Relaxed surfaces of Sr2Ga (Pnma)

Miller indices refer to the conventional cell with roughly a = 6.6 Å, b = 4.4 Å, c = 16.1 Å. A slab's termination, or an adsorbate's site, needn't be the most stable one. Unless it was free, the lattice is the bulk crystal's, which may come from another functional.

A (001) slab (4 Ga and 8 Sr atoms, net moment 0.1 μB), relaxed in r2SCAN+rVV10:
12
Lattice="4.4268 0 0 0 6.6269 0 0 0 28.7494" pbc="T T F"
Sr 1.107 5.8 7.696
Sr 3.32 2.445 8.981
Ga 3.32 5.859 10.042
Ga 1.107 0.72 10.591
Sr 1.107 4.209 11.83
Sr 3.32 0.848 12.988
Sr 3.32 4.161 15.762
Sr 1.107 0.895 16.919
Ga 1.107 4.034 18.158
Ga 3.32 2.545 18.708
Sr 3.32 5.759 19.769
Sr 1.107 2.486 21.053

A (101) slab (8 Ga and 16 Sr atoms), relaxed in r2SCAN+rVV10:
24
Lattice="4.4268 0 0 0 17.4002 0 0 0 27.108" pbc="T T F"
Sr 1.107 6.726 7.814
Sr 1.107 16.738 8.711
Sr 1.107 12.608 8.899
Ga 3.32 5.831 9.944
Ga 3.32 14.739 9.884
Sr 3.32 9.085 10.331
Sr 1.107 3.472 10.39
Ga 1.107 6.805 11.101
Ga 1.107 14.861 11.415
Sr 3.32 17.192 12.144
Sr 3.32 12.693 12.44
Sr 3.32 5.73 13.249
Sr 1.107 9.146 13.859
Sr 1.107 2.184 14.668
Sr 1.107 15.084 14.964
Ga 3.32 0.015 15.693
Ga 3.32 8.071 16.007
Sr 3.32 11.404 16.718
Sr 1.107 5.792 16.777
Ga 1.107 0.137 17.224
Ga 1.107 9.046 17.164
Sr 3.32 2.268 18.209
Sr 3.32 15.538 18.397
Sr 3.32 8.151 19.294

A (102) slab (12 Ga and 24 Sr atoms, net moment 0.1 μB), relaxed in r2SCAN+rVV10 with the first 23 atoms held:
36
Lattice="4.4268 0 0 0 20.8451 0 0 0 33.3578" pbc="T T F"
Ga 3.32 11.863 12.242
Sr 3.32 19.366 12.452
Sr 1.107 5.693 12.815
Ga 1.107 13.196 13.026
Sr 1.107 9.914 13.63
Sr 1.107 1.549 14.258
Ga 3.32 3.956 14.462
Sr 1.107 16.337 14.954
Sr 3.32 12.935 15.428
Ga 1.107 4.471 15.92
Sr 3.32 6.879 16.125
Sr 3.32 19.358 16.752
Ga 3.32 16.076 17.356
Sr 3.32 2.734 17.567
Sr 1.107 9.906 17.93
Ga 1.107 17.409 18.141
Sr 1.107 14.127 18.745
Sr 1.107 5.762 19.373
Ga 3.32 8.17 19.577
Sr 1.107 20.551 20.069
Sr 3.32 17.149 20.543
Ga 1.107 8.684 21.035
Sr 3.32 11.092 21.239
Sr 1.107 1.32 7.779
Sr 1.107 18.239 9.173
Ga 3.32 20.593 9.422
Sr 1.107 11.93 9.99
Ga 1.107 0.3 10.879
Sr 3.32 2.659 11.023
Sr 3.32 15.111 11.546
Sr 3.32 2.685 22.024
Ga 3.32 20.084 22.439
Sr 3.32 7.081 22.666
Ga 1.107 0.578 23.205
Sr 1.107 18.226 23.956
Sr 3.32 0.528 25.471
